Relaxed structures from a DFT study of these cases:
- a single Au adatom on W(110)
- a 2-atom Au cluster on W(110)
- a 3-atom Au cluster on W(110)
- a 4-atom Au cluster on W(110)
- a 5-atom Au cluster on W(110)
- a 6-atom Au cluster on W(110)

They can include metastable forms and reference structures, such as a clean host or a free molecule. Learned potentials proposed many of the starting structures, and made any amorphous part.

A slab (Au4W96), relaxed in r2SCAN+rVV10 with the first 48 atoms held:
100
Lattice="10.9521 -7.7443 0 7.3014 10.3257 0 0 0 25.2" pbc="T T F"
W 7.301 -5.163 2
W 10.039 -5.163 2
W 3.651 -2.581 2
W 6.389 -2.581 2
W 9.127 -2.581 2
W 11.865 -2.581 2
W 0 0 2
W 2.738 0 2
W 5.476 0 2
W 8.214 0 2
W 10.952 0 2
W 13.69 0 2
W 1.825 2.581 2
W 4.563 2.581 2
W 7.301 2.581 2
W 10.039 2.581 2
W 12.778 2.581 2
W 15.516 2.581 2
W 3.651 5.163 2
W 6.389 5.163 2
W 9.127 5.163 2
W 11.865 5.163 2
W 5.476 7.744 2
W 8.214 7.744 2
W 9.127 -6.454 4.236
W 5.476 -3.872 4.236
W 8.214 -3.872 4.236
W 10.952 -3.872 4.236
W 1.825 -1.291 4.236
W 4.563 -1.291 4.236
W 7.301 -1.291 4.236
W 10.039 -1.291 4.236
W 12.778 -1.291 4.236
W 0.913 1.291 4.236
W 3.651 1.291 4.236
W 6.389 1.291 4.236
W 9.127 1.291 4.236
W 11.865 1.291 4.236
W 14.603 1.291 4.236
W 2.738 3.872 4.236
W 5.476 3.872 4.236
W 8.214 3.872 4.236
W 10.952 3.872 4.236
W 13.69 3.872 4.236
W 4.563 6.454 4.236
W 7.301 6.454 4.236
W 10.039 6.454 4.236
W 6.389 9.035 4.236
W 10.946 -7.74 6.473
W 7.301 -5.163 6.478
W 10.034 -5.161 6.476
W 3.657 -2.586 6.473
W 6.392 -2.586 6.476
W 9.13 -2.577 6.477
W 11.871 -2.585 6.492
W 14.598 -2.578 6.497
W 2.73 -0.012 6.461
W 5.47 -0.009 6.473
W 8.209 0.005 6.492
W 10.952 0 6.49
W 13.695 -0.004 6.492
W 1.819 2.573 6.472
W 4.552 2.566 6.468
W 7.306 2.578 6.499
W 10.033 2.585 6.492
W 12.774 2.577 6.477
W 15.512 2.586 6.476
W 6.399 5.179 6.468
W 9.133 5.171 6.473
W 11.87 5.161 6.476
W 5.482 7.754 6.472
W 8.222 7.756 6.462
W 11.849 -6.455 8.63
W 9.116 -6.446 8.642
W 5.487 -3.88 8.642
W 8.214 -3.872 8.641
W 10.949 -3.877 8.64
W 1.825 -1.291 8.625
W 4.567 -1.307 8.631
W 7.297 -1.294 8.64
W 10.042 -1.287 8.644
W 3.61 1.233 8.646
W 11.862 1.287 8.644
W 14.607 1.295 8.64
W 17.337 1.307 8.631
W 5.473 3.874 8.56
W 10.954 3.877 8.64
W 13.69 3.872 8.641
W 7.342 6.512 8.646
W 10.056 6.455 8.631
W 12.774 -1.288 8.705
W 6.343 1.231 8.7
W 9.131 1.287 8.703
W 2.697 3.809 8.698
W 8.255 3.935 8.7
W 4.609 6.513 8.698
Au 14.313 -2.376 10.791
Au 7.609 2.365 10.792
Au 4.624 2.64 10.768
Au 6.354 5.086 10.766

A slab (Au4W96), relaxed in r2SCAN+rVV10 with the first 48 atoms held:
100
Lattice="10.9521 -7.7443 0 7.3014 10.3257 0 0 0 25.2" pbc="T T F"
W 7.301 -5.163 2
W 10.039 -5.163 2
W 3.651 -2.581 2
W 6.389 -2.581 2
W 9.127 -2.581 2
W 11.865 -2.581 2
W 0 0 2
W 2.738 0 2
W 5.476 0 2
W 8.214 0 2
W 10.952 0 2
W 13.69 0 2
W 1.825 2.581 2
W 4.563 2.581 2
W 7.301 2.581 2
W 10.039 2.581 2
W 12.778 2.581 2
W 15.516 2.581 2
W 3.651 5.163 2
W 6.389 5.163 2
W 9.127 5.163 2
W 11.865 5.163 2
W 5.476 7.744 2
W 8.214 7.744 2
W 9.127 -6.454 4.236
W 5.476 -3.872 4.236
W 8.214 -3.872 4.236
W 10.952 -3.872 4.236
W 1.825 -1.291 4.236
W 4.563 -1.291 4.236
W 7.301 -1.291 4.236
W 10.039 -1.291 4.236
W 12.778 -1.291 4.236
W 0.913 1.291 4.236
W 3.651 1.291 4.236
W 6.389 1.291 4.236
W 9.127 1.291 4.236
W 11.865 1.291 4.236
W 14.603 1.291 4.236
W 2.738 3.872 4.236
W 5.476 3.872 4.236
W 8.214 3.872 4.236
W 10.952 3.872 4.236
W 13.69 3.872 4.236
W 4.563 6.454 4.236
W 7.301 6.454 4.236
W 10.039 6.454 4.236
W 6.389 9.035 4.236
W 10.039 -5.163 6.483
W 6.383 -2.589 6.479
W 9.121 -2.593 6.475
W 11.865 -2.582 6.484
W 0.001 0.001 6.479
W 2.738 -0.001 6.483
W 5.467 -0.009 6.475
W 8.214 0 6.484
W 10.961 0.009 6.475
W 13.69 0.001 6.483
W 1.826 2.583 6.487
W 4.563 2.582 6.484
W 7.307 2.593 6.475
W 10.045 2.589 6.479
W 12.788 2.586 6.468
W 15.52 2.578 6.475
W 3.65 5.161 6.487
W 6.39 5.163 6.483
W 9.127 5.175 6.468
W 11.865 5.163 6.475
W 14.602 5.151 6.468
W 5.475 7.743 6.479
W 8.209 7.748 6.475
W 10.941 7.74 6.468
W 7.271 -1.333 8.649
W 0.912 1.29 8.647
W 9.156 1.333 8.648
W 14.609 1.291 8.642
W 10.959 3.882 8.63
W 13.698 3.866 8.627
W 16.43 3.866 8.642
W 12.77 6.444 8.63
W 4.564 6.454 8.647
W 7.299 6.459 8.642
W 10.031 6.459 8.627
W 6.389 9.035 8.644
W 9.121 9.035 8.642
W 8.209 -3.909 8.668
W 10.953 -3.879 8.661
W 4.531 -1.308 8.668
W 10.083 -1.322 8.652
W 12.784 -1.289 8.661
W 3.644 1.289 8.661
W 6.345 1.322 8.652
W 11.897 1.308 8.668
W 2.738 3.872 8.651
W 5.476 3.879 8.661
W 8.219 3.908 8.668
Au 8.662 -2.176 10.796
Au 6.01 -0.303 10.796
Au 10.415 0.303 10.796
Au 7.767 2.175 10.796

A slab (Au4W96), relaxed in r2SCAN+rVV10 with the first 48 atoms held:
100
Lattice="10.9521 -7.7443 0 7.3014 10.3257 0 0 0 25.2" pbc="T T F"
W 7.301 -5.163 2
W 10.039 -5.163 2
W 3.651 -2.581 2
W 6.389 -2.581 2
W 9.127 -2.581 2
W 11.865 -2.581 2
W 0 0 2
W 2.738 0 2
W 5.476 0 2
W 8.214 0 2
W 10.952 0 2
W 13.69 0 2
W 1.825 2.581 2
W 4.563 2.581 2
W 7.301 2.581 2
W 10.039 2.581 2
W 12.778 2.581 2
W 15.516 2.581 2
W 3.651 5.163 2
W 6.389 5.163 2
W 9.127 5.163 2
W 11.865 5.163 2
W 5.476 7.744 2
W 8.214 7.744 2
W 9.127 -6.454 4.236
W 5.476 -3.872 4.236
W 8.214 -3.872 4.236
W 10.952 -3.872 4.236
W 1.825 -1.291 4.236
W 4.563 -1.291 4.236
W 7.301 -1.291 4.236
W 10.039 -1.291 4.236
W 12.778 -1.291 4.236
W 0.913 1.291 4.236
W 3.651 1.291 4.236
W 6.389 1.291 4.236
W 9.127 1.291 4.236
W 11.865 1.291 4.236
W 14.603 1.291 4.236
W 2.738 3.872 4.236
W 5.476 3.872 4.236
W 8.214 3.872 4.236
W 10.952 3.872 4.236
W 13.69 3.872 4.236
W 4.563 6.454 4.236
W 7.301 6.454 4.236
W 10.039 6.454 4.236
W 6.389 9.035 4.236
W 7.299 -5.158 6.477
W 10.036 -5.161 6.473
W 6.386 -2.579 6.478
W 9.122 -2.581 6.478
W 11.86 -2.594 6.47
W 0.009 0.01 6.46
W 2.743 -0.004 6.475
W 5.48 0 6.477
W 8.216 0.004 6.479
W 10.956 -0.003 6.488
W 13.685 0.004 6.494
W 1.819 2.57 6.459
W 4.561 2.579 6.486
W 7.299 2.587 6.483
W 10.043 2.579 6.487
W 12.781 2.579 6.488
W 15.526 2.59 6.47
W 3.642 5.153 6.475
W 6.388 5.164 6.485
W 9.121 5.164 6.483
W 11.862 5.159 6.479
W 8.215 7.748 6.486
W 10.954 7.741 6.477
W 5.483 7.756 6.475
W 11.863 -6.452 8.622
W 9.133 -6.448 8.63
W 5.475 -3.869 8.643
W 8.201 -3.863 8.64
W 10.949 -3.88 8.63
W 1.838 -1.292 8.639
W 4.573 -1.298 8.644
W 7.298 -1.291 8.643
W 10.031 -1.295 8.638
W 15.508 -1.285 8.609
W 3.656 1.28 8.639
W 6.382 1.292 8.641
W 9.133 1.287 8.641
W 8.198 3.883 8.646
W 10.958 3.867 8.641
W 13.692 3.882 8.638
W 10.036 6.459 8.641
W 13.658 -3.914 8.664
W 12.741 -1.334 8.668
W 11.861 1.293 8.706
W 14.631 1.34 8.667
W 17.369 1.335 8.664
W 5.468 3.844 8.685
W 7.325 6.471 8.685
Au 13.374 0.224 10.783
Au 3.945 4.983 10.775
Au 5.747 7.525 10.775
Au 14.92 -0.868 12.704

A slab (Au4W96), relaxed in RPBE with the first 48 atoms held:
100
Lattice="11.0765 -7.8323 0 7.3843 10.443 0 0 0 25.4863" pbc="T T F"
W 7.384 -5.222 2.023
W 10.153 -5.222 2.023
W 3.692 -2.61 2.023
W 6.462 -2.61 2.023
W 9.231 -2.61 2.023
W 12 -2.61 2.023
W 0 0 2.023
W 2.769 0 2.023
W 5.538 0 2.023
W 8.307 0 2.023
W 11.076 0 2.023
W 13.846 0 2.023
W 1.846 2.61 2.023
W 4.615 2.61 2.023
W 7.384 2.61 2.023
W 10.153 2.61 2.023
W 12.923 2.61 2.023
W 15.692 2.61 2.023
W 3.693 5.222 2.023
W 6.462 5.222 2.023
W 9.231 5.222 2.023
W 12 5.222 2.023
W 5.538 7.832 2.023
W 8.307 7.832 2.023
W 9.231 -6.527 4.284
W 5.538 -3.916 4.284
W 8.307 -3.916 4.284
W 11.076 -3.916 4.284
W 1.846 -1.306 4.284
W 4.615 -1.306 4.284
W 7.384 -1.306 4.284
W 10.153 -1.306 4.284
W 12.923 -1.306 4.284
W 0.923 1.306 4.284
W 3.692 1.306 4.284
W 6.462 1.306 4.284
W 9.231 1.306 4.284
W 12 1.306 4.284
W 14.769 1.306 4.284
W 2.769 3.916 4.284
W 5.538 3.916 4.284
W 8.307 3.916 4.284
W 11.076 3.916 4.284
W 13.846 3.916 4.284
W 4.615 6.527 4.284
W 7.384 6.527 4.284
W 10.153 6.527 4.284
W 6.462 9.138 4.284
W 12.934 2.615 6.537
W 15.697 2.607 6.545
W 9.231 5.233 6.537
W 11.999 5.221 6.546
W 14.768 5.21 6.537
W 8.302 7.836 6.545
W 11.065 7.827 6.537
W 10.153 -5.221 6.554
W 6.457 -2.617 6.555
W 9.222 -2.618 6.552
W 11.997 -2.609 6.558
W 0.001 0.002 6.55
W 2.77 -0.001 6.554
W 5.534 -0.011 6.552
W 8.307 0 6.566
W 11.081 0.011 6.552
W 13.845 0.001 6.554
W 1.848 2.613 6.559
W 4.618 2.609 6.558
W 7.393 2.619 6.552
W 10.158 2.617 6.555
W 3.691 5.22 6.559
W 6.462 5.221 6.554
W 5.537 7.831 6.55
W 11.078 -3.925 8.748
W 12.931 -1.304 8.748
W 0.922 1.303 8.737
W 3.683 1.304 8.749
W 14.778 1.306 8.73
W 2.769 3.916 8.742
W 5.537 3.925 8.748
W 11.086 3.929 8.718
W 13.856 3.909 8.715
W 16.618 3.907 8.73
W 4.617 6.529 8.737
W 7.381 6.536 8.73
W 10.143 6.534 8.715
W 12.913 6.513 8.718
W 6.461 9.138 8.733
W 9.221 9.138 8.731
W 8.301 -3.957 8.756
W 4.578 -1.326 8.755
W 7.354 -1.348 8.765
W 10.19 -1.331 8.757
W 6.425 1.331 8.757
W 9.26 1.348 8.764
W 12.036 1.325 8.756
W 8.314 3.957 8.756
Au 8.774 -2.264 10.947
Au 6.008 -0.314 10.946
Au 10.597 0.315 10.947
Au 7.841 2.265 10.947

A slab (Au4W96), relaxed in PBEsol with the first 48 atoms held:
100
Lattice="10.9275 -7.7269 0 7.285 10.3025 0 0 0 25.1433" pbc="T T F"
W 7.285 -5.151 1.995
W 10.017 -5.151 1.995
W 3.643 -2.575 1.995
W 6.375 -2.575 1.995
W 9.106 -2.575 1.995
W 11.838 -2.575 1.995
W 0 0 1.995
W 2.732 0 1.995
W 5.464 0 1.995
W 8.195 0 1.995
W 10.927 0 1.995
W 13.659 0 1.995
W 1.821 2.575 1.995
W 4.553 2.575 1.995
W 7.285 2.575 1.995
W 10.017 2.575 1.995
W 12.749 2.575 1.995
W 15.481 2.575 1.995
W 3.643 5.151 1.995
W 6.375 5.151 1.995
W 9.106 5.151 1.995
W 11.838 5.151 1.995
W 5.464 7.727 1.995
W 8.195 7.727 1.995
W 9.106 -6.439 4.227
W 5.464 -3.863 4.227
W 8.195 -3.863 4.227
W 10.927 -3.863 4.227
W 1.821 -1.288 4.227
W 4.553 -1.288 4.227
W 7.285 -1.288 4.227
W 10.017 -1.288 4.227
W 12.749 -1.288 4.227
W 0.911 1.288 4.227
W 3.643 1.288 4.227
W 6.375 1.288 4.227
W 9.106 1.288 4.227
W 11.838 1.288 4.227
W 14.57 1.288 4.227
W 2.732 3.863 4.227
W 5.464 3.863 4.227
W 8.195 3.863 4.227
W 10.927 3.863 4.227
W 13.659 3.863 4.227
W 4.553 6.439 4.227
W 7.285 6.44 4.227
W 10.017 6.44 4.227
W 6.375 9.015 4.227
W 12.759 2.58 6.449
W 14.57 5.14 6.449
W 9.106 5.163 6.449
W 10.917 7.723 6.45
W 10.016 -5.151 6.464
W 6.368 -2.584 6.459
W 9.099 -2.587 6.455
W 11.838 -2.575 6.466
W 0.001 0.001 6.46
W 2.732 -0.001 6.465
W 5.456 -0.01 6.455
W 8.196 0 6.463
W 10.935 0.01 6.455
W 13.659 0.001 6.465
W 1.823 2.578 6.469
W 4.553 2.575 6.466
W 7.292 2.587 6.455
W 10.023 2.585 6.459
W 15.486 2.572 6.457
W 3.641 5.149 6.469
W 6.375 5.151 6.464
W 11.838 5.151 6.457
W 5.463 7.726 6.46
W 8.19 7.73 6.457
W 8.19 -3.901 8.645
W 10.926 -3.872 8.636
W 4.519 -1.305 8.646
W 7.255 -1.33 8.619
W 10.063 -1.32 8.624
W 12.756 -1.284 8.636
W 0.909 1.286 8.619
W 3.635 1.284 8.636
W 6.329 1.32 8.624
W 9.136 1.33 8.619
W 11.872 1.305 8.645
W 14.576 1.288 8.617
W 2.732 3.864 8.625
W 5.465 3.872 8.636
W 8.201 3.901 8.645
W 10.935 3.875 8.606
W 13.668 3.858 8.6
W 16.393 3.858 8.617
W 4.554 6.441 8.619
W 7.283 6.445 8.617
W 10.008 6.445 8.6
W 12.741 6.428 8.606
W 6.374 9.015 8.616
W 9.1 9.015 8.617
Au 8.64 -2.152 10.759
Au 6.021 -0.298 10.76
Au 10.373 0.299 10.76
Au 7.753 2.152 10.76

A slab (Au4W96), relaxed in RPBE with the first 48 atoms held:
100
Lattice="11.0765 -7.8323 0 7.3843 10.443 0 0 0 25.4863" pbc="T T F"
W 7.384 -5.222 2.023
W 10.153 -5.222 2.023
W 3.692 -2.61 2.023
W 6.462 -2.61 2.023
W 9.231 -2.61 2.023
W 12 -2.61 2.023
W 0 0 2.023
W 2.769 0 2.023
W 5.538 0 2.023
W 8.307 0 2.023
W 11.076 0 2.023
W 13.846 0 2.023
W 1.846 2.61 2.023
W 4.615 2.61 2.023
W 7.384 2.61 2.023
W 10.153 2.61 2.023
W 12.923 2.61 2.023
W 15.692 2.61 2.023
W 3.693 5.222 2.023
W 6.462 5.222 2.023
W 9.231 5.222 2.023
W 12 5.222 2.023
W 5.538 7.832 2.023
W 8.307 7.832 2.023
W 9.231 -6.527 4.284
W 5.538 -3.916 4.284
W 8.307 -3.916 4.284
W 11.076 -3.916 4.284
W 1.846 -1.306 4.284
W 4.615 -1.306 4.284
W 7.384 -1.306 4.284
W 10.153 -1.306 4.284
W 12.923 -1.306 4.284
W 0.923 1.306 4.284
W 3.692 1.306 4.284
W 6.462 1.306 4.284
W 9.231 1.306 4.284
W 12 1.306 4.284
W 14.769 1.306 4.284
W 2.769 3.916 4.284
W 5.538 3.916 4.284
W 8.307 3.916 4.284
W 11.076 3.916 4.284
W 13.846 3.916 4.284
W 4.615 6.527 4.284
W 7.384 6.527 4.284
W 10.153 6.527 4.284
W 6.462 9.138 4.284
W 7.382 -5.217 6.549
W 10.15 -5.219 6.545
W 9.226 -2.61 6.55
W 11.996 -2.624 6.543
W 0.008 0.01 6.532
W 2.774 -0.003 6.547
W 5.542 0 6.549
W 1.84 2.6 6.532
W 15.703 2.618 6.543
W 11.078 7.829 6.549
W 6.458 -2.609 6.55
W 14.76 -2.62 6.552
W 8.31 0.004 6.551
W 11.081 -0.003 6.562
W 13.841 0.003 6.568
W 16.62 0.011 6.552
W 4.612 2.61 6.559
W 7.381 2.617 6.556
W 10.158 2.608 6.56
W 12.927 2.608 6.562
W 6.459 5.223 6.56
W 9.223 5.223 6.556
W 11.996 5.218 6.551
W 8.307 7.836 6.559
W 9.237 -6.522 8.721
W 11.997 -6.525 8.71
W 5.537 -3.912 8.733
W 8.295 -3.907 8.731
W 11.074 -3.924 8.721
W 1.858 -1.305 8.729
W 4.625 -1.312 8.735
W 7.38 -1.306 8.733
W 10.144 -1.312 8.729
W 15.686 -1.301 8.716
W 3.696 1.294 8.729
W 6.454 1.306 8.732
W 9.236 1.3 8.732
W 8.293 3.926 8.736
W 11.083 3.912 8.732
W 13.849 3.928 8.729
W 10.15 6.533 8.732
W 13.814 -3.954 8.76
W 12.887 -1.344 8.759
W 11.994 1.309 8.8
W 17.563 1.348 8.76
W 14.793 1.352 8.759
W 5.532 3.886 8.777
W 7.411 6.543 8.777
Au 13.509 0.238 10.937
Au 4.008 5.011 10.931
Au 5.843 7.604 10.931
Au 15.093 -0.881 12.918

A slab (Au4W96), relaxed in PBEsol with the first 48 atoms held:
100
Lattice="10.9275 -7.7269 0 7.285 10.3025 0 0 0 25.1433" pbc="T T F"
W 7.285 -5.151 1.995
W 10.017 -5.151 1.995
W 3.643 -2.575 1.995
W 6.375 -2.575 1.995
W 9.106 -2.575 1.995
W 11.838 -2.575 1.995
W 0 0 1.995
W 2.732 0 1.995
W 5.464 0 1.995
W 8.195 0 1.995
W 10.927 0 1.995
W 13.659 0 1.995
W 1.821 2.575 1.995
W 4.553 2.575 1.995
W 7.285 2.575 1.995
W 10.017 2.575 1.995
W 12.749 2.575 1.995
W 15.481 2.575 1.995
W 3.643 5.151 1.995
W 6.375 5.151 1.995
W 9.106 5.151 1.995
W 11.838 5.151 1.995
W 5.464 7.727 1.995
W 8.195 7.727 1.995
W 9.106 -6.439 4.227
W 5.464 -3.863 4.227
W 8.195 -3.863 4.227
W 10.927 -3.863 4.227
W 1.821 -1.288 4.227
W 4.553 -1.288 4.227
W 7.285 -1.288 4.227
W 10.017 -1.288 4.227
W 12.749 -1.288 4.227
W 0.911 1.288 4.227
W 3.643 1.288 4.227
W 6.375 1.288 4.227
W 9.106 1.288 4.227
W 11.838 1.288 4.227
W 14.57 1.288 4.227
W 2.732 3.863 4.227
W 5.464 3.863 4.227
W 8.195 3.863 4.227
W 10.927 3.863 4.227
W 13.659 3.863 4.227
W 4.553 6.439 4.227
W 7.285 6.44 4.227
W 10.017 6.44 4.227
W 6.375 9.015 4.227
W 0.009 0.01 6.44
W 1.814 2.564 6.44
W 7.282 -5.147 6.458
W 10.013 -5.148 6.454
W 6.371 -2.573 6.459
W 9.101 -2.574 6.458
W 11.834 -2.59 6.45
W 14.559 -2.588 6.455
W 2.737 -0.004 6.456
W 5.468 0 6.458
W 8.198 0.005 6.46
W 10.932 -0.003 6.47
W 13.654 0.004 6.476
W 16.399 0.014 6.455
W 4.55 2.574 6.467
W 7.282 2.582 6.466
W 10.02 2.573 6.47
W 12.753 2.573 6.471
W 15.493 2.584 6.45
W 11.834 5.147 6.46
W 6.372 5.153 6.468
W 9.099 5.152 6.466
W 8.196 7.73 6.468
W 10.929 7.723 6.458
W 9.113 -6.431 8.605
W 11.835 -6.437 8.592
W 5.462 -3.86 8.616
W 8.182 -3.854 8.613
W 10.923 -3.872 8.605
W 13.626 -3.907 8.642
W 1.835 -1.287 8.612
W 4.563 -1.295 8.617
W 7.281 -1.287 8.616
W 10.007 -1.294 8.611
W 12.713 -1.337 8.641
W 15.471 -1.281 8.572
W 3.647 1.275 8.612
W 6.368 1.29 8.615
W 9.113 1.284 8.616
W 14.604 1.338 8.641
W 17.332 1.334 8.642
W 8.18 3.875 8.62
W 10.933 3.859 8.616
W 13.662 3.875 8.611
W 10.012 6.445 8.615
W 11.836 1.289 8.683
W 5.453 3.837 8.664
W 7.306 6.458 8.664
Au 13.35 0.219 10.745
Au 3.933 4.991 10.738
Au 5.713 7.506 10.738
Au 14.88 -0.863 12.668

A slab (Au5W96), relaxed in r2SCAN+rVV10 with the first 48 atoms held:
101
Lattice="10.9521 -7.7443 0 7.3014 10.3257 0 0 0 25.2" pbc="T T F"
W 7.301 -5.163 2
W 10.039 -5.163 2
W 3.651 -2.581 2
W 6.389 -2.581 2
W 9.127 -2.581 2
W 11.865 -2.581 2
W 0 0 2
W 2.738 0 2
W 5.476 0 2
W 8.214 0 2
W 10.952 0 2
W 13.69 0 2
W 1.825 2.581 2
W 4.563 2.581 2
W 7.301 2.581 2
W 10.039 2.581 2
W 12.778 2.581 2
W 15.516 2.581 2
W 3.651 5.163 2
W 6.389 5.163 2
W 9.127 5.163 2
W 11.865 5.163 2
W 5.476 7.744 2
W 8.214 7.744 2
W 9.127 -6.454 4.236
W 5.476 -3.872 4.236
W 8.214 -3.872 4.236
W 10.952 -3.872 4.236
W 1.825 -1.291 4.236
W 4.563 -1.291 4.236
W 7.301 -1.291 4.236
W 10.039 -1.291 4.236
W 12.778 -1.291 4.236
W 0.913 1.291 4.236
W 3.651 1.291 4.236
W 6.389 1.291 4.236
W 9.127 1.291 4.236
W 11.865 1.291 4.236
W 14.603 1.291 4.236
W 2.738 3.872 4.236
W 5.476 3.872 4.236
W 8.214 3.872 4.236
W 10.952 3.872 4.236
W 13.69 3.872 4.236
W 4.563 6.454 4.236
W 7.301 6.454 4.236
W 10.039 6.454 4.236
W 6.389 9.035 4.236
W 7.305 -5.164 6.491
W 10.035 -5.161 6.501
W 3.646 -2.578 6.507
W 6.389 -2.579 6.494
W 9.132 -2.587 6.489
W 11.869 -2.573 6.47
W 14.609 -2.567 6.46
W 2.744 -0.003 6.495
W 5.474 0.013 6.475
W 8.215 -0.003 6.474
W 10.951 0.003 6.474
W 13.685 0.004 6.471
W 1.835 2.597 6.467
W 4.568 2.592 6.472
W 7.307 2.58 6.473
W 10.038 2.578 6.474
W 12.774 2.584 6.473
W 15.509 2.574 6.473
W 6.39 5.158 6.471
W 9.124 5.151 6.461
W 11.867 5.166 6.479
W 5.468 7.734 6.46
W 8.21 7.736 6.475
W 7.293 10.307 6.47
W 13.726 -3.807 8.644
W 7.306 -1.289 8.637
W 10.047 -1.29 8.639
W 12.775 -1.275 8.631
W 15.511 -1.284 8.625
W 0.928 1.278 8.566
W 6.395 1.3 8.631
W 9.127 1.289 8.637
W 11.86 1.297 8.639
W 14.589 1.286 8.631
W 5.492 3.876 8.633
W 8.222 3.861 8.633
W 10.95 3.864 8.634
W 13.684 3.87 8.64
W 7.299 6.433 8.625
W 6.348 8.976 8.646
W 8.202 -3.866 8.7
W 11 -3.814 8.702
W 4.587 -1.221 8.709
W 3.691 1.356 8.685
W 16.387 3.808 8.703
W 10.002 6.408 8.653
W 12.798 6.435 8.685
W 9.062 8.981 8.71
Au 10.938 -7.641 10.774
Au 12.718 -5.222 10.763
Au 9.716 -4.925 10.791
Au 2.947 -0.157 10.846
Au 11.276 7.503 10.764

A slab (Au5W96), relaxed in r2SCAN+rVV10 with the first 48 atoms held:
101
Lattice="10.9521 -7.7443 0 7.3014 10.3257 0 0 0 25.2" pbc="T T F"
W 7.301 -5.163 2
W 10.039 -5.163 2
W 3.651 -2.581 2
W 6.389 -2.581 2
W 9.127 -2.581 2
W 11.865 -2.581 2
W 0 0 2
W 2.738 0 2
W 5.476 0 2
W 8.214 0 2
W 10.952 0 2
W 13.69 0 2
W 1.825 2.581 2
W 4.563 2.581 2
W 7.301 2.581 2
W 10.039 2.581 2
W 12.778 2.581 2
W 15.516 2.581 2
W 3.651 5.163 2
W 6.389 5.163 2
W 9.127 5.163 2
W 11.865 5.163 2
W 5.476 7.744 2
W 8.214 7.744 2
W 9.127 -6.454 4.236
W 5.476 -3.872 4.236
W 8.214 -3.872 4.236
W 10.952 -3.872 4.236
W 1.825 -1.291 4.236
W 4.563 -1.291 4.236
W 7.301 -1.291 4.236
W 10.039 -1.291 4.236
W 12.778 -1.291 4.236
W 0.913 1.291 4.236
W 3.651 1.291 4.236
W 6.389 1.291 4.236
W 9.127 1.291 4.236
W 11.865 1.291 4.236
W 14.603 1.291 4.236
W 2.738 3.872 4.236
W 5.476 3.872 4.236
W 8.214 3.872 4.236
W 10.952 3.872 4.236
W 13.69 3.872 4.236
W 4.563 6.454 4.236
W 7.301 6.454 4.236
W 10.039 6.454 4.236
W 6.389 9.035 4.236
W 10.044 -5.164 6.477
W 7.3 -5.149 6.478
W 3.649 -2.578 6.491
W 6.389 -2.568 6.471
W 9.125 -2.585 6.472
W 11.86 -2.593 6.463
W 14.6 -2.58 6.479
W 0.007 -0.004 6.482
W 2.737 0 6.481
W 5.476 0.016 6.456
W 8.207 -0.006 6.459
W 10.949 -0.008 6.479
W 13.687 0.003 6.499
W 16.428 0.005 6.486
W 1.825 2.574 6.476
W 4.563 2.59 6.472
W 7.301 2.581 6.482
W 10.037 2.567 6.48
W 12.783 2.579 6.501
W 15.517 2.595 6.474
W 6.387 5.161 6.483
W 9.115 5.151 6.461
W 11.875 5.175 6.472
W 8.214 7.742 6.484
W 9.133 -6.446 8.633
W 8.218 -3.861 8.635
W 10.959 -3.881 8.632
W 7.301 -1.28 8.62
W 10.034 -1.309 8.625
W 4.581 -1.222 8.644
W 0.923 1.282 8.644
W 3.649 1.308 8.638
W 6.381 1.293 8.628
W 2.734 3.865 8.637
W 5.477 3.875 8.643
W 10.924 3.902 8.606
W 7.29 6.442 8.647
W 9.984 6.42 8.646
W 6.396 9.038 8.638
W 5.507 -3.819 8.685
W 1.833 -1.288 8.686
W 12.742 -1.334 8.657
W 9.083 1.245 8.657
W 11.82 1.238 8.697
W 14.63 1.338 8.703
W 8.2 3.857 8.674
W 13.73 3.924 8.684
W 4.576 6.438 8.677
Au 11.083 7.62 10.736
Au 14.051 -0.294 10.777
Au 10.168 2.565 10.767
Au 12.077 4.949 10.841
Au 13.096 2.343 10.866
